Relaxed structures from a DFT study of Cl on O's site in amorphous In-Zn oxide (In:Zn = 1:5)

They can include metastable forms and reference structures, such as a clean host or a free molecule. Learned potentials proposed many of the starting structures, and made any amorphous part.

A periodic cell (In12O78Zn60), relaxed in r2SCAN:
150
Lattice="12.2385 0 0 0 12.2385 0 0 0 12.2385" pbc="T T T"
Zn 7.695 3.352 0.046
O 9.539 10.089 0.03
O 11.389 3.153 0.097
Zn 6.208 6.474 0.103
O 2.073 1.644 0.185
Zn 10.283 4.923 0.279
Zn 0.944 6.671 0.469
O 12.148 8.458 0.506
Zn 1.036 0.066 0.672
Zn 6.405 0.231 0.699
Zn 4.053 1.962 0.67
Zn 0.934 3.138 0.725
O 1.895 4.872 0.765
In 10.132 1.685 1.013
O 6.569 2.11 0.976
Zn 3.798 10.539 1.294
O 11.523 0.192 1.448
O 9.08 3.685 1.395
O 4.509 0.168 1.473
O 11.437 5.909 1.617
O 6.888 10.706 1.612
Zn 1.087 9.277 1.803
Zn 8.805 10.146 1.848
Zn 10.911 7.824 1.908
O 8.999 8.13 1.95
In 4.083 7.119 2.036
O 2.011 7.53 2.002
O 1.999 10.968 1.992
O 6.094 6.198 2.116
O 4.281 3.121 2.333
Zn 2.663 4.181 2.505
Zn 5.69 4.368 2.604
O 4.446 9.088 2.649
Zn 7.466 2.024 2.669
O 0.977 3.186 2.754
O 9.184 1.212 2.938
Zn 7.657 7.117 2.903
Zn 11.857 4.576 2.977
O 11.776 9.47 3.02
Zn 11.14 11.348 2.997
Zn 8.954 4.366 3.112
Zn 4.564 1.322 3.162
In 6.134 10.336 3.52
O 3.49 5.687 3.58
Zn 2.751 11.619 3.597
Zn 1.635 6.669 3.692
O 9.277 10.67 3.685
O 7.07 3.688 3.818
O 6.346 0.863 3.887
Zn 0.927 1.726 4.021
O 7.055 8.534 4.13
O 2.877 1.144 4.174
O 10.486 3.783 4.187
O 8.672 5.981 4.154
O 11.821 0.348 4.419
Zn 10.4 1.896 4.396
O 4.359 10.934 4.49
Zn 8.297 12.219 4.508
O 0.242 5.696 4.556
Zn 3.574 9.146 4.571
Zn 0.131 9 4.733
O 1.933 8.209 4.886
Zn 10.514 5.937 5.089
In 9.004 9.101 5.122
Zn 6.209 2.226 5.23
Zn 4.32 5.119 5.309
O 10.732 7.895 5.314
O 7.021 11.029 5.528
O 4.632 3.24 5.647
In 7.697 4.775 5.66
Zn 6.153 7.84 5.75
O 9.533 0.842 5.828
Zn 3.018 2.289 5.823
O 1.122 2.593 5.76
Zn 0.963 4.523 5.89
O 5.977 5.917 6.158
Zn 5.218 11.663 6.168
O 4.283 8.276 6.26
In 11.176 11.76 6.327
O 2.77 5.316 6.54
Zn 2.487 7.242 6.526
O 0.17 9.933 6.453
O 7.467 2.899 6.594
O 9.429 5.35 6.73
O 7.71 8.436 6.747
O 9.729 10.317 6.847
O 3.316 11.162 6.957
Zn 11.701 8.112 7.09
O 5.305 1.013 7.339
Zn 8.763 1.586 7.427
Zn 1.501 10.813 7.524
O 0.152 4.256 7.625
Zn 8.695 6.994 7.59
In 7.76 10.53 7.581
O 0.338 0.192 7.745
Zn 0.632 2.242 7.742
Zn 5.938 2.833 7.818
O 1.109 7.351 7.897
Zn 3.444 0.547 7.961
O 2.686 2.293 8.023
Zn 3.299 4.178 8.046
Zn 10.476 4.35 8.013
In 4.168 9.422 8.043
Zn 5.672 6.2 8.219
O 10.308 7.629 8.289
O 5.776 10.662 8.254
O 9.967 2.566 8.617
O 5.125 4.412 8.613
O 8.03 0.162 8.674
Zn 10.254 9.566 8.864
O 7.449 6.498 9.01
In 0.922 5.611 9.126
O 2.394 9.824 9.103
O 4.933 7.825 9.257
In 5.923 0.249 9.409
O 8.286 9.611 9.489
O 6.582 2.252 9.69
Zn 1.178 8.471 9.679
Zn 12.124 0.141 9.777
O 0.405 2.014 9.817
O 2.405 4.38 9.813
Zn 6.915 8.269 9.76
O 3.709 0.364 9.942
O 11.291 5.176 9.888
O 10.639 11.233 9.854
Zn 8.545 2.135 10
O 11.621 8.731 10.111
Zn 10.697 7.039 10.157
In 2.463 2.202 10.334
Zn 11.1 3.182 10.37
Zn 5.564 3.742 10.441
Zn 8.242 5.434 10.38
Zn 2.788 11.007 10.687
In 8.748 11.393 10.724
O 1.864 6.988 10.774
O 9.099 3.808 10.898
Zn 3.697 7.886 10.905
O 0.923 11.289 11.231
O 6.595 11.544 11.207
O 4.05 3.171 11.424
O 6.687 4.86 11.521
Zn 3.159 5.03 11.541
O 9.44 6.547 11.546
O 8.982 1.048 11.623
Zn 11.531 10.006 11.583
O 4.007 9.745 11.743
O 6.866 8.202 11.759
Zn 6.004 9.887 12.066
O 4.246 6.561 12.235
Zn 8.822 8.237 12.184
